Relaxed point defects in Tm2MgS4 (Fd-3m)

Each is one defect in a periodic cell, named by the atoms that it adds and removes. Nearby atoms may have rearranged, and its site needn't be the most stable one. Unless it was free, the lattice is the bulk crystal's, which may come from another functional.

One Tm vacancy (Mg8S32Tm15, charge -3), relaxed in r2SCAN:
55
Lattice="0 11.0037 0 -11.0037 0 0 0 0 11.0037" pbc="T T T"
S -8.173 0.051 0.048
S -10.946 2.827 0.047
S -2.832 5.59 0.065
S -5.41 8.169 0.065
Tm -2.636 8.365 0.052
Mg -4.183 1.338 1.334
Mg -9.661 6.821 1.334
Tm -0.052 2.638 2.635
Tm -8.364 10.951 2.635
S -8.333 2.667 2.664
Tm -2.733 5.504 2.734
S -5.447 5.551 2.701
Tm -5.495 8.264 2.732
S -10.948 0.049 2.825
S -2.757 2.814 2.81
S -0.064 5.414 2.831
S -8.186 8.249 2.812
S -2.806 8.194 2.754
S -5.591 10.933 2.83
Mg -6.906 4.093 4.093
Mg -1.334 9.667 4.187
S -0.069 2.836 5.41
S -2.701 5.451 5.447
S -5.553 8.301 5.445
S -8.166 10.928 5.408
Tm -5.498 0 5.499
Tm -2.736 2.742 5.499
Tm 0.001 5.502 5.499
Tm -8.263 8.261 5.502
S -2.83 0.075 5.586
S -5.446 2.703 5.552
S -8.299 5.552 5.551
S -10.927 8.169 5.586
Mg -9.662 1.338 6.809
Mg -4.091 6.913 6.905
S -5.411 0.072 8.168
S -8.191 2.811 8.246
S -2.811 2.76 8.189
S -10.929 5.589 8.167
S -8.242 8.19 8.19
S -0.046 10.953 8.172
Tm -5.501 2.74 8.265
Tm -8.262 5.501 8.264
S -5.549 5.452 8.295
S -2.662 8.337 8.334
Tm -2.635 0.057 8.36
Tm -10.943 8.364 8.36
Mg -1.334 4.184 9.663
Mg -6.816 9.665 9.662
Tm -8.362 2.638 10.948
S -5.59 2.834 10.933
S -8.167 5.413 10.932
S -0.047 8.177 10.948
S -2.824 10.954 10.949
Tm -5.499 5.502 10.999

One Tm vacancy (Mg8S32Tm15, charge -2, atomic moments summing to 0.6 μB), relaxed in r2SCAN:
55
Lattice="0 11.0037 0 -11.0037 0 0 0 0 11.0037" pbc="T T T"
S -8.178 0.05 0.034
S -10.95 2.819 0.032
Tm -2.66 8.342 0.044
S -2.823 5.591 0.065
S -5.412 8.176 0.067
Mg -4.18 1.358 1.358
Mg -9.645 6.818 1.358
Tm -0.052 2.66 2.64
Tm -8.338 10.946 2.64
S -8.34 2.658 2.659
Tm -2.744 5.501 2.743
S -5.452 5.552 2.698
S -2.817 8.187 2.739
Tm -5.503 8.26 2.746
S -10.966 0.033 2.782
S -2.742 2.813 2.812
S -0.069 5.413 2.826
S -8.189 8.256 2.808
S -5.585 10.934 2.823
Mg -6.909 4.093 4.094
Mg -1.362 9.639 4.175
S -0.066 2.822 5.407
S -2.695 5.446 5.447
S -8.181 10.938 5.407
Tm -2.739 2.74 5.5
Tm -11 5.503 5.5
Tm -8.257 8.266 5.495
S -5.552 8.304 5.451
Tm -5.499 11.002 5.497
S -2.817 0.068 5.591
S -5.446 2.698 5.551
S -8.3 5.558 5.552
S -10.93 8.184 5.591
Mg -9.637 1.366 6.822
Mg -4.087 6.91 6.904
S -5.412 0.072 8.171
S -2.81 2.747 8.187
S -10.929 5.59 8.172
S -8.253 8.191 8.184
S -0.03 10.971 8.216
Tm -5.498 2.747 8.257
S -8.181 2.818 8.255
Tm -8.255 5.501 8.257
S -5.548 5.454 8.298
S -2.656 8.346 8.335
Tm -2.657 0.055 8.359
Tm -10.947 8.344 8.358
Mg -1.353 4.185 9.639
Mg -6.816 9.647 9.639
Tm -8.335 2.663 10.948
S -5.585 2.828 10.934
S -8.173 5.414 10.935
Tm -5.498 5.501 11
S -0.046 8.186 10.966
S -2.818 10.954 10.965

One interstitial S atom (Mg8S33Tm16, charge -2), loosely relaxed in r2SCAN:
57
Lattice="0 11.0037 0 -11.0037 0 0 0 0 11.0037" pbc="T T T"
S -8.354 0.079 0
Tm -5.51 5.468 0.037
S -2.821 5.544 0.033
S -5.496 8.152 0.018
S -10.984 2.682 0.071
Tm -0.218 10.965 0.271
Mg -3.999 1.395 1.357
Mg -9.628 6.887 1.401
S -1.911 0.576 2.178
Tm -7.967 0.116 2.635
S -2.8 8.239 2.597
S -8.354 2.751 2.674
S -5.435 5.606 2.7
Tm -5.456 8.261 2.735
Tm -0.217 2.482 2.792
S -0.013 5.368 2.795
Tm -2.661 5.632 2.757
S -8.094 8.302 2.751
S -5.386 10.929 2.826
S -10.374 10.828 2.93
S -2.955 3.148 2.958
Mg -1.409 9.865 3.892
Mg -6.881 4.143 4.084
Tm -8.269 8.34 5.418
S -5.555 8.324 5.433
S -8.094 0 5.456
Tm -5.457 0.018 5.493
S -2.799 0.158 5.518
S -0.102 2.81 5.478
Tm -2.809 2.89 5.524
Tm -10.959 5.525 5.465
S -8.278 5.611 5.534
S -2.635 5.566 5.475
S -10.94 8.228 5.527
S -5.494 2.734 5.604
Mg -9.629 1.351 6.869
Mg -4.151 6.89 6.865
S -5.434 0.053 8.15
S -8.279 8.219 8.146
Tm -2.663 10.996 8.124
S -2.822 2.717 8.212
Tm -8.232 5.533 8.222
S -10.915 5.575 8.184
Tm -10.959 8.293 8.23
S -2.636 8.28 8.189
Tm -5.51 2.715 8.289
S -8.206 2.84 8.302
S -5.55 5.431 8.325
S -0.014 10.961 8.386
Mg -1.356 4.134 9.619
Mg -6.881 9.672 9.612
S -2.952 10.797 10.609
S -8.205 5.453 10.916
Tm -2.81 8.231 10.867
S -0.103 8.278 10.946
Tm -8.338 2.757 10.998
S -5.599 2.781 10.976

One interstitial S atom (Mg8S33Tm16, charge -1, atomic moments summing to 0.7 μB), relaxed in r2SCAN:
57
Lattice="0 11.0037 0 -11.0037 0 0 0 0 11.0037" pbc="T T T"
S -8.351 0.084 0.012
Tm -5.511 5.485 0.015
S -2.82 5.576 0.022
S -5.49 8.178 0.025
S -10.979 2.69 0.063
Tm -0.141 10.983 0.179
Mg -4.012 1.4 1.351
Mg -9.628 6.894 1.392
S -1.677 0.503 2.261
S -2.809 8.239 2.615
Tm -7.99 0.097 2.653
S -8.349 2.738 2.669
S -5.442 5.6 2.688
Tm -2.687 5.618 2.733
Tm -5.467 8.252 2.732
Tm -0.137 2.576 2.775
S -0.028 5.388 2.794
S -8.117 8.328 2.762
S -5.398 10.946 2.809
S -2.911 3.081 2.863
S -10.467 10.798 2.949
Mg -6.886 4.149 4.087
Mg -1.41 9.684 4.073
S -2.661 5.532 5.443
Tm -8.268 8.318 5.438
S -5.562 8.33 5.426
S -8.118 10.993 5.427
Tm -5.468 0.019 5.503
S -2.809 0.138 5.518
S -0.107 2.803 5.457
Tm -2.815 2.856 5.495
Tm -10.975 5.508 5.477
S -8.293 5.605 5.535
S -10.953 8.209 5.547
S -5.489 2.725 5.577
Mg -9.628 1.358 6.863
Mg -4.147 6.894 6.861
Tm -2.69 0.017 8.139
S -5.443 0.065 8.157
S -2.82 2.729 8.18
Tm -8.236 5.528 8.227
S -10.925 5.573 8.184
S -8.294 8.219 8.152
Tm -10.975 8.281 8.248
S -2.661 8.312 8.223
Tm -5.511 2.738 8.271
S -8.207 2.834 8.291
S -5.552 5.445 8.31
S -0.03 10.962 8.368
Mg -1.37 4.142 9.613
Mg -6.888 9.67 9.607
S -2.908 10.891 10.677
S -8.207 5.465 10.922
Tm -2.816 8.26 10.899
Tm -8.319 2.773 10.983
S -5.596 2.797 10.96
S -0.108 8.3 10.954

One interstitial Tm atom (Mg8S32Tm17, charge +2, atomic moments summing to 0.6 μB), relaxed in r2SCAN:
57
Lattice="0 11.0037 0 -11.0037 0 0 0 0 11.0037" pbc="T T T"
S -2.727 0.007 0.003
Tm -8.244 2.74 0.011
S -5.462 2.747 0.004
Tm -2.733 2.733 0.018
S -0.014 2.727 0.024
Tm -5.526 5.523 0.017
S -2.751 5.458 0.026
Tm -2.738 8.233 0.017
Tm -10.953 10.956 0.013
S -8.298 0.061 0.103
S -5.415 8.178 0.103
Mg -9.612 6.866 1.362
Mg -4.392 1.073 1.65
S -0.007 0.061 2.689
S -8.301 2.648 2.69
S -2.729 2.749 2.739
S -0.066 5.41 2.746
S -5.414 5.463 2.692
S -2.822 8.178 2.694
Tm -10.955 2.736 2.8
Tm -2.74 5.526 2.805
Tm -5.534 8.129 2.816
S -8.214 8.258 2.824
Tm -8.346 10.938 2.817
S -5.701 10.775 2.982
Mg -6.871 4.078 4.148
Mg -1.388 9.606 4.148
Tm -10.939 5.529 5.411
Tm -2.74 2.73 5.514
S -0.063 2.818 5.456
S -2.65 5.408 5.461
S -8.259 5.549 5.541
S -10.932 8.21 5.542
Tm -8.245 8.239 5.513
S -5.554 8.257 5.497
S -8.215 10.927 5.497
S -2.823 0.055 5.577
S -5.416 2.647 5.578
Tm -5.536 10.938 5.627
Mg -9.611 1.389 6.887
Mg -4.084 6.868 6.885
S -10.77 5.696 8.058
Tm -5.527 2.733 8.233
Tm -8.127 5.531 8.223
S -8.258 8.212 8.204
Tm -10.937 8.341 8.223
Tm -2.738 10.949 8.229
S -0.064 0.002 8.342
S -5.412 0.058 8.292
S -2.753 2.723 8.293
S -8.177 2.819 8.338
S -5.462 5.407 8.344
S -2.648 8.295 8.342
Mg -1.122 4.398 9.346
Mg -6.872 9.605 9.675
S -8.177 5.415 10.936
S -0.061 8.3 10.935

S in place of one Tm atom (Mg8S33Tm15, charge +1), relaxed in r2SCAN:
56
Lattice="0 11.0037 0 -11.0037 0 0 0 0 11.0037" pbc="T T T"
S -8.527 0.025 0.037
S -10.976 2.47 0.037
Tm -8.256 2.742 -0.001
S -2.777 5.568 0.047
S -5.43 8.224 0.047
Mg -4.068 1.392 1.379
Mg -9.612 6.93 1.378
S -10.965 0.035 2.47
Tm -8.25 0 2.747
Tm -11 2.748 2.749
S -8.316 2.686 2.682
Tm -2.748 5.502 2.748
S -5.439 5.562 2.683
S -2.809 8.192 2.671
Tm -5.5 8.253 2.749
S -2.676 2.816 2.815
S -0.044 5.436 2.774
S -8.186 8.323 2.812
S -5.561 10.956 2.772
Mg -6.876 4.125 4.121
Mg -1.382 9.62 4.07
S -0.048 2.779 5.434
S -2.683 5.444 5.438
S -5.555 8.318 5.44
S -8.224 10.953 5.435
Tm -2.751 2.757 5.499
Tm 0 5.501 5.498
Tm -8.244 8.251 5.497
Tm -5.503 11.002 5.495
S -2.779 0.052 5.563
S -5.439 2.683 5.557
S -8.318 5.561 5.557
S -10.948 8.224 5.563
Mg -9.615 1.387 6.929
Mg -4.121 6.879 6.877
S -5.431 0.048 8.22
S -2.813 2.678 8.182
Tm -5.499 2.753 8.249
Tm -8.249 5.503 8.249
S -10.952 5.568 8.222
S -8.322 8.189 8.183
S -8.188 2.814 8.328
S -5.559 5.443 8.314
Tm -11.002 8.257 8.252
S -2.683 8.319 8.315
Tm -2.743 11.002 8.251
S -0.031 10.969 8.526
Mg -1.388 4.073 9.613
Mg -6.927 9.614 9.616
S -5.567 2.781 10.95
S -8.219 5.432 10.95
S 0 0.007 10.998
Tm -5.498 5.503 11
Tm -2.738 8.258 10.999
S -0.021 8.529 10.96
S -2.468 10.979 10.961

S in place of one Tm atom (Mg8S33Tm15, charge -1), loosely relaxed in r2SCAN:
56
Lattice="0 11.0037 0 -11.0037 0 0 0 0 11.0037" pbc="T T T"
S -8.231 0.03 0.043
S -10.937 2.832 0.014
S -2.748 0.107 0.051
S -2.821 5.596 0.091
S -5.333 8.223 0.057
Tm -2.534 8.298 0.083
S -0.808 10.514 0.738
Mg -9.539 6.762 1.347
Mg -4.277 1.526 1.498
S -8.345 2.669 2.643
Tm -0.021 2.883 2.579
Tm -8.243 10.992 2.6
S -0.239 0.075 2.681
S -5.472 5.571 2.688
S -2.834 8.207 2.748
Tm -5.515 8.264 2.722
S -2.718 2.858 2.819
Tm -2.785 5.53 2.765
S -0.088 5.496 2.813
S -8.204 8.309 2.778
S -5.589 10.959 2.847
Mg -6.906 4.096 4.102
Mg -1.477 9.55 4.279
S -0.057 2.775 5.327
S -8.247 10.944 5.348
S -5.553 8.329 5.436
Tm -2.737 2.786 5.506
Tm -10.981 5.478 5.483
S -2.69 5.474 5.459
S -8.293 5.56 5.524
S -10.926 8.163 5.535
Tm -8.248 8.254 5.479
Tm -5.558 0.015 5.552
S -2.862 0.095 5.56
S -5.442 2.702 5.551
Mg -9.66 1.367 6.848
Mg -4.094 6.939 6.92
S -10.914 5.539 8.098
S -8.233 8.196 8.149
S -5.355 0.073 8.234
Tm -2.59 0.063 8.216
S -8.153 2.805 8.224
S -2.775 2.753 8.179
Tm -8.246 5.502 8.243
S -0.029 10.927 8.2
Tm -5.463 2.764 8.265
S -5.534 5.461 8.286
Tm -10.94 8.314 8.26
S -2.654 8.38 8.358
Mg -1.318 4.234 9.655
Mg -6.836 9.64 9.658
S -10.984 7.806 10.782
Tm -8.343 2.642 10.906
S -5.57 2.841 10.929
S -8.122 5.382 10.91
Tm -5.478 5.54 10.974

S in place of one Tm atom (Mg8S33Tm15, charge -3), relaxed in r2SCAN:
56
Lattice="0 11.0037 0 -11.0037 0 0 0 0 11.0037" pbc="T T T"
S -8.181 0.046 0.045
Tm -2.587 8.401 0.042
S -10.917 2.892 0.078
S -2.806 5.613 0.083
S -5.42 8.153 0.069
Mg -9.579 6.764 1.366
Mg -4.35 1.579 1.578
Tm -8.346 10.943 2.644
Tm -11 2.659 2.664
S -8.281 2.671 2.669
S -5.401 5.553 2.709
Tm -2.686 5.556 2.749
S -2.769 8.247 2.747
Tm -5.465 8.265 2.731
S -2.705 2.851 2.845
S -0.03 5.409 2.84
S -8.148 8.243 2.811
S -10.914 0.075 2.894
S -5.596 10.935 2.865
Mg -6.87 4.109 4.111
Mg -1.289 9.691 4.26
S -0.036 2.846 5.41
S -5.522 8.296 5.439
S -8.114 10.923 5.395
Tm -2.691 2.753 5.549
Tm -10.96 5.497 5.496
S -2.666 5.459 5.458
Tm -8.231 8.268 5.502
Tm -5.464 10.998 5.521
S -2.806 0.091 5.619
S -5.402 2.709 5.558
S -8.257 5.555 5.557
S -10.89 8.135 5.564
Mg -9.575 1.369 6.749
Mg -4.077 6.908 6.906
S -10.993 10.888 7.888
S -10.897 5.57 8.139
S -5.418 0.068 8.153
S -2.777 2.747 8.241
S -8.159 2.809 8.245
S -8.222 8.174 8.179
Tm -5.476 2.73 8.272
S -5.52 5.44 8.295
Tm -8.234 5.497 8.272
Tm -10.937 8.347 8.34
S -2.668 8.329 8.331
Tm -2.571 0.041 8.402
Mg -1.295 4.246 9.685
Mg -6.827 9.653 9.651
S -1.477 10.769 10.808
Tm -8.349 2.644 10.943
S -5.604 2.866 10.939
S -8.121 5.391 10.93
S -10.98 7.935 10.889
S -3.536 10.973 10.928
Tm -5.467 5.523 10.996

S in place of one Tm atom (Mg8S33Tm15, charge -5), loosely relaxed in r2SCAN:
56
Lattice="0 11.0037 0 -11.0037 0 0 0 0 11.0037" pbc="T T T"
Tm -5.489 5.501 0.015
Tm -2.622 8.371 0.05
S -7.339 0.084 0.082
S -10.902 3.698 0.103
S -2.831 5.645 0.07
S -5.35 8.171 0.063
Mg -5.032 0.622 0.618
Mg -10.339 6.003 0.656
S -10.217 0.804 0.816
Tm -0.006 2.584 2.585
Tm -8.434 10.99 2.574
S -8.248 2.744 2.742
S -5.413 5.577 2.72
S -2.833 8.179 2.737
Tm -5.574 8.284 2.747
S -2.675 2.838 2.833
Tm -2.705 5.436 2.757
S -8.17 8.321 2.825
S -0.068 5.477 2.925
S -5.538 10.924 2.91
S -10.886 0.121 3.723
Mg -6.866 4.132 4.123
Mg -1.489 9.512 4.263
Tm -2.711 2.765 5.431
Tm -8.238 8.282 5.422
Tm -5.474 0.025 5.498
S -0.073 2.94 5.479
Tm -10.977 5.527 5.509
S -2.694 5.483 5.478
S -5.52 8.308 5.468
S -8.06 10.92 5.468
S -2.821 0.079 5.641
S -5.418 2.728 5.571
S -8.271 5.577 5.577
S -10.922 8.183 5.647
Mg -10.31 0.687 6.026
Mg -4.094 6.911 6.906
S -5.352 0.062 8.168
S -2.838 2.747 8.169
S -10.93 5.649 8.172
S -8.256 8.16 8.157
S -0.03 10.972 8.194
Tm -5.578 2.747 8.277
S -8.178 2.823 8.321
Tm -8.246 5.422 8.281
S -5.525 5.469 8.297
S -2.67 8.336 8.324
Tm -2.624 0.062 8.365
Tm -10.94 8.377 8.372
Mg -1.499 4.269 9.502
Mg -6.733 9.49 9.489
S -5.546 2.912 10.919
S -8.075 5.458 10.919
Tm -8.436 2.571 10.993
S -0.031 8.187 10.965
S -2.827 10.962 10.957

S in place of one Tm atom (Mg8S33Tm15, charge -2, atomic moments summing to 0.6 μB), loosely relaxed in r2SCAN:
56
Lattice="0 11.0037 0 -11.0037 0 0 0 0 11.0037" pbc="T T T"
S -8.221 0.042 0.041
Tm -5.484 5.517 0.003
S -10.935 2.868 0.084
S -2.81 5.597 0.072
S -5.399 8.175 0.057
Mg -9.562 6.772 1.4
Mg -4.341 1.611 1.607
Tm -8.354 10.952 2.64
Tm -10.999 2.673 2.676
S -8.288 2.672 2.674
S -5.405 5.56 2.71
S -2.771 8.247 2.705
Tm -5.468 8.27 2.734
S -0.032 5.427 2.849
Tm -2.691 5.555 2.754
S -8.152 8.258 2.815
S -5.59 10.94 2.849
S -10.936 0.079 2.859
S -2.697 2.864 2.861
Mg -6.877 4.114 4.116
Mg -1.309 9.67 4.203
S -0.038 2.849 5.428
S -5.525 8.307 5.438
S -8.143 10.931 5.404
Tm -5.486 0.003 5.515
Tm -10.967 5.506 5.506
S -2.668 5.462 5.46
Tm -8.229 8.266 5.501
S -2.813 0.078 5.59
S -5.408 2.709 5.564
Tm -2.697 2.76 5.551
S -8.268 5.561 5.562
S -10.901 8.166 5.579
Mg -9.562 1.405 6.769
Mg -4.1 6.892 6.891
S -0.003 10.916 7.984
S -5.404 0.055 8.173
S -2.776 2.708 8.242
S -10.905 5.577 8.165
S -8.235 8.184 8.185
Tm -5.474 2.732 8.276
S -8.159 2.813 8.26
S -5.523 5.438 8.305
Tm -8.229 5.5 8.271
Tm -10.931 8.314 8.322
S -2.662 8.308 8.308
Tm -2.625 10.999 8.306
Mg -1.313 4.201 9.67
Mg -6.844 9.659 9.663
S -1.314 10.706 10.727
S -5.597 2.852 10.944
S -8.139 5.402 10.934
S -10.994 7.995 10.916
S -3.324 0.015 10.975
Tm -8.355 2.642 10.955
Tm -2.62 8.316 10.999

S in place of one Tm atom (Mg8S33Tm15, charge -4, atomic moments summing to 0.7 μB), loosely relaxed in r2SCAN:
56
Lattice="0 11.0037 0 -11.0037 0 0 0 0 11.0037" pbc="T T T"
Tm -5.469 5.52 0.021
S -7.434 0.08 0.131
S -10.917 3.559 0.133
S -2.798 5.64 0.075
S -5.355 8.186 0.07
Tm -2.622 8.377 0.069
Mg -5.037 0.625 0.645
S -10.201 0.956 0.554
Mg -10.349 5.984 0.662
Tm -8.369 11.001 2.642
Tm -0.012 2.627 2.657
S -8.265 2.737 2.743
S -5.431 5.571 2.721
S -2.836 8.165 2.746
S -2.664 2.833 2.833
Tm -2.728 5.434 2.766
S -8.171 8.342 2.829
Tm -5.569 8.278 2.758
S -0.069 5.454 2.928
S -5.544 10.933 2.928
S -10.887 0.101 3.59
Mg -6.872 4.124 4.133
Mg -1.495 9.503 4.248
Tm -2.723 2.755 5.433
Tm -8.246 8.28 5.429
Tm -5.478 0.014 5.529
S -0.071 2.919 5.47
Tm -10.984 5.518 5.534
S -2.691 5.474 5.482
S -5.528 8.306 5.477
S -8.076 10.931 5.461
S -2.816 0.067 5.637
S -5.421 2.72 5.573
S -8.279 5.578 5.569
S -10.933 8.179 5.639
Mg -10.364 0.63 5.951
Mg -4.083 6.919 6.912
S -5.368 0.068 8.197
S -2.83 2.735 8.162
S -10.926 5.63 8.206
S -8.258 8.17 8.161
S -0.039 10.959 8.153
S -8.155 2.846 8.322
Tm -5.557 2.759 8.268
Tm -8.233 5.444 8.264
S -5.515 5.48 8.31
S -2.661 8.33 8.345
Tm -2.629 0.053 8.374
Tm -10.939 8.372 8.374
Mg -1.509 4.242 9.497
Mg -6.755 9.495 9.504
S -5.517 2.914 10.929
S -8.079 5.473 10.928
Tm -8.32 2.666 10.972
S -0.023 8.185 10.979
S -2.826 10.969 10.975

S in place of one Mg atom (Mg7S33Tm16, charge +2), loosely relaxed in r2SCAN:
56
Lattice="0 11.0037 0 -11.0037 0 0 0 0 11.0037" pbc="T T T"
S -8.331 0.037 0.034
S -10.967 2.689 0.039
Tm -2.764 8.246 0
S -2.869 5.539 0.112
S -5.471 8.144 0.109
Mg -4.092 1.397 1.35
Mg -9.609 6.91 1.346
S -8.331 2.632 2.602
S -10.981 0.035 2.689
Tm -11.001 2.714 2.723
S -2.867 8.142 2.707
Tm -8.307 10.975 2.718
S -5.582 0.008 2.803
S -2.693 2.834 2.817
S -10.985 5.428 2.809
Tm -2.565 5.495 2.762
S -8.166 8.287 2.821
Tm -5.514 8.426 2.757
S -5.566 5.314 3.032
Mg -1.408 9.615 4.136
S -6.708 4.159 4.181
S 0 2.82 5.423
S -2.667 5.442 5.428
S -5.562 8.322 5.424
S -8.189 10.993 5.419
S -2.851 0.095 5.544
S -5.421 2.835 5.472
Tm -2.625 2.758 5.502
Tm -10.988 5.505 5.509
Tm -8.265 8.332 5.518
Tm -5.523 10.971 5.495
S -8.25 5.623 5.598
S -10.939 8.186 5.551
Mg -9.635 1.362 6.894
Mg -4.091 6.904 6.854
S -5.474 0.089 8.163
S -2.846 2.698 8.166
S -10.95 5.55 8.189
S -8.326 8.193 8.195
Tm -2.765 10.998 8.249
S -8.183 2.827 8.268
Tm -5.516 2.751 8.315
S -5.565 5.448 8.259
Tm -8.281 5.515 8.307
S -2.715 8.309 8.319
Tm -0.021 8.255 8.252
S -0.085 10.942 8.298
Mg -1.406 4.12 9.627
Mg -6.89 9.616 9.626
Tm -5.517 5.496 10.843
Tm -8.288 2.718 10.948
S -0.086 8.297 10.946
S -2.721 10.928 10.939
S -5.573 2.833 10.959
S -8.168 5.426 10.977
Tm -0.024 10.994 10.99

S in place of one Mg atom (Mg7S33Tm16, charge -2), loosely relaxed in r2SCAN:
56
Lattice="0 11.0037 0 -11.0037 0 0 0 0 11.0037" pbc="T T T"
S -8.325 0.044 0.026
S -10.95 2.707 0.013
Tm -8.206 2.751 0.019
Tm -5.504 5.457 0.03
S -2.794 5.57 0.026
S -5.462 8.204 0.012
Mg -4.181 1.43 1.37
Mg -9.63 6.882 1.379
S -8.318 2.641 2.607
S -5.395 5.57 2.613
S -10.944 0.075 2.672
Tm -8.225 0.058 2.725
Tm -10.901 2.8 2.691
Tm -2.812 5.48 2.726
Tm -5.545 8.149 2.692
S -2.823 8.196 2.671
S -2.61 2.788 2.76
S -0.085 5.488 2.799
S -8.235 8.338 2.803
S -5.535 10.864 2.76
Mg -1.383 9.636 4.048
S -5.12 2.368 5.291
S -10.939 2.853 5.405
S -2.718 5.386 5.436
S -5.608 8.194 5.405
S -8.14 10.974 5.436
Tm -2.554 2.694 5.477
Tm -0.023 5.563 5.5
Tm -8.319 8.283 5.5
Tm -5.451 10.811 5.483
S -2.761 0.007 5.568
S -6.551 3.844 5.583
S -0.005 8.256 5.558
S -8.472 5.728 5.656
Mg -9.562 1.412 6.856
Mg -4.171 6.803 6.851
Tm -5.639 2.888 7.907
S -5.489 0.104 8.146
S -2.855 2.736 8.141
S -0.017 5.619 8.211
S -8.372 8.267 8.209
Tm -0.055 8.305 8.248
Tm -2.811 0.057 8.274
Tm -8.305 5.553 8.253
S -2.751 8.346 8.291
S -0.097 11 8.289
S -8.299 2.842 8.378
S -5.597 5.555 8.388
Mg -1.406 4.119 9.601
Mg -6.875 9.656 9.601
S -5.541 2.792 10.804
S -0.088 8.335 10.937
S -2.711 10.958 10.945
Tm -0.005 0.028 10.991
S -8.215 5.459 10.958
Tm -2.787 8.252 10.99

S in place of one Mg atom (Mg7S33Tm16, charge -1, atomic moments summing to 0.7 μB), loosely relaxed in r2SCAN:
56
Lattice="0 11.0037 0 -11.0037 0 0 0 0 11.0037" pbc="T T T"
S -8.314 0.058 0.013
S -10.954 2.713 0.008
Tm -8.228 2.761 0.033
Tm -5.494 5.489 0.025
S -2.792 5.576 0.021
S -5.448 8.212 0.002
Mg -4.162 1.417 1.366
Mg -9.629 6.879 1.376
S -8.333 2.647 2.609
S -5.409 5.565 2.624
S -10.947 0.075 2.668
Tm -8.232 0.052 2.709
Tm -10.924 2.789 2.685
Tm -2.81 5.49 2.716
Tm -5.54 8.162 2.68
S -2.823 8.201 2.674
S -2.649 2.793 2.796
S -0.087 5.48 2.794
S -8.227 8.336 2.793
S -5.537 10.883 2.764
Mg -1.385 9.647 4.052
S -5.223 2.456 5.298
S -10.962 2.853 5.411
S -2.715 5.407 5.435
S -5.592 8.202 5.405
S -8.139 10.966 5.426
Tm -2.559 2.735 5.491
Tm -0.02 5.568 5.484
S -10.988 8.25 5.544
Tm -8.303 8.287 5.477
Tm -5.452 10.804 5.463
S -2.783 0.056 5.552
S -8.419 5.69 5.615
S -6.901 3.552 5.712
Mg -9.582 1.384 6.849
Mg -4.116 6.86 6.872
S -5.472 0.109 8.134
Tm -5.575 2.859 8.06
S -2.842 2.739 8.151
S -10.988 5.616 8.191
S -8.342 8.258 8.185
Tm -0.026 8.303 8.241
Tm -2.786 0.054 8.265
S -5.571 5.524 8.333
Tm -8.285 5.567 8.263
S -2.719 8.358 8.291
S -0.085 10.993 8.285
S -8.284 2.835 8.36
Mg -1.386 4.142 9.6
Mg -6.868 9.662 9.595
S -5.543 2.802 10.819
S -8.202 5.465 10.942
S -0.07 8.337 10.928
S -2.7 10.964 10.937
Tm -10.999 0.03 10.988
Tm -2.764 8.261 10.995

Tm in place of one S atom (Mg8S31Tm17, charge +1), loosely relaxed in r2SCAN:
56
Lattice="0 11.0037 0 -11.0037 0 0 0 0 11.0037" pbc="T T T"
Tm -2.771 8.234 0.014
Tm -0.064 10.94 0.044
Mg -4.174 1.371 1.362
Mg -9.632 6.83 1.362
S -5.449 5.555 2.626
S -10.995 0.009 2.697
Tm -8.312 0.012 2.658
Tm -10.995 2.692 2.659
Tm -2.757 5.456 2.666
Tm -5.548 8.247 2.666
S -2.853 8.151 2.676
S -2.675 2.761 2.777
S -0.052 5.385 2.778
S -8.244 8.331 2.776
S -5.619 10.952 2.778
Mg -1.428 9.577 4.086
Mg -5.699 5.31 5.053
Tm -8.155 2.847 5.173
S -8.225 0.046 5.405
S -10.957 2.781 5.405
S -2.868 5.402 5.405
Tm -0.061 5.509 5.448
S -5.601 8.137 5.404
Tm -5.496 10.945 5.448
S -2.828 0.005 5.549
Tm -2.718 2.675 5.451
S -5.485 2.759 5.462
S -8.248 5.516 5.463
S -10.999 8.177 5.549
Tm -8.328 8.284 5.451
Mg -9.868 1.138 6.976
Mg -4.034 6.97 6.981
S -5.517 0.015 8.129
S -2.818 2.669 8.137
S -8.233 2.773 8.05
S -5.597 5.406 8.125
S -10.989 5.487 8.129
S -8.336 8.188 8.138
Tm -5.478 2.697 8.215
Tm -8.306 5.528 8.215
Tm -0.018 8.167 8.261
S -2.684 8.321 8.349
Tm -2.838 10.986 8.261
S -0.172 10.833 8.373
Mg -1.409 4.093 9.603
Mg -6.911 9.596 9.603
Tm -8.307 2.696 10.881
S -5.633 2.771 10.887
S -8.234 5.371 10.887
Tm -5.54 5.465 10.943
S -0.081 8.25 10.95
S -2.754 10.924 10.95
S -8.359 0.038 10.996
S -10.966 2.646 10.996
S -2.856 5.529 10.995
S -5.476 8.149 10.995

Tm in place of one S atom (Mg8S31Tm17, charge +3), loosely relaxed in r2SCAN:
56
Lattice="0 11.0037 0 -11.0037 0 0 0 0 11.0037" pbc="T T T"
Tm -2.762 8.243 0.004
Tm -0.065 10.94 0.017
Mg -4.175 1.371 1.338
Mg -9.636 6.831 1.34
Tm -0.029 2.701 2.589
Tm -2.76 5.461 2.605
S -5.455 5.551 2.608
Tm -5.544 8.247 2.605
Tm -8.304 10.978 2.588
S -10.973 0.032 2.674
S -2.859 8.147 2.67
S -2.689 2.773 2.77
S -0.06 5.388 2.77
S -8.232 8.318 2.77
S -5.617 10.947 2.77
Mg -1.417 9.589 4.034
Tm -8.126 2.88 5.016
Mg -5.662 5.355 5.048
S -8.207 0.11 5.371
S -5.484 2.736 5.424
Tm -2.683 2.669 5.415
S -10.895 2.798 5.371
S -2.872 5.403 5.376
S -8.269 5.523 5.426
Tm -0.114 5.565 5.418
S -5.602 8.131 5.376
Tm -8.337 8.325 5.414
Tm -5.439 10.892 5.419
S -2.81 0.025 5.53
S -10.979 8.195 5.53
Mg -9.84 1.161 7.018
Mg -4.016 6.986 6.997
S -8.219 2.788 7.987
S -5.502 0.038 8.082
S -2.819 2.681 8.089
S -5.595 5.411 8.088
S -10.968 5.504 8.081
S -8.326 8.188 8.088
Tm -5.469 2.708 8.213
Tm -8.298 5.538 8.214
Tm -0.013 8.183 8.268
S -2.666 8.341 8.34
Tm -2.822 10.994 8.268
S -0.17 10.835 8.358
Mg -1.399 4.107 9.566
Mg -6.898 9.607 9.566
Tm -8.299 2.708 10.847
S -5.633 2.784 10.861
S -8.223 5.375 10.86
Tm -5.528 5.479 10.928
S -0.074 8.257 10.933
S -2.748 10.931 10.933
S -8.355 0.055 10.952
S -10.951 2.65 10.952
S -2.854 5.535 10.955
S -5.471 8.153 10.955
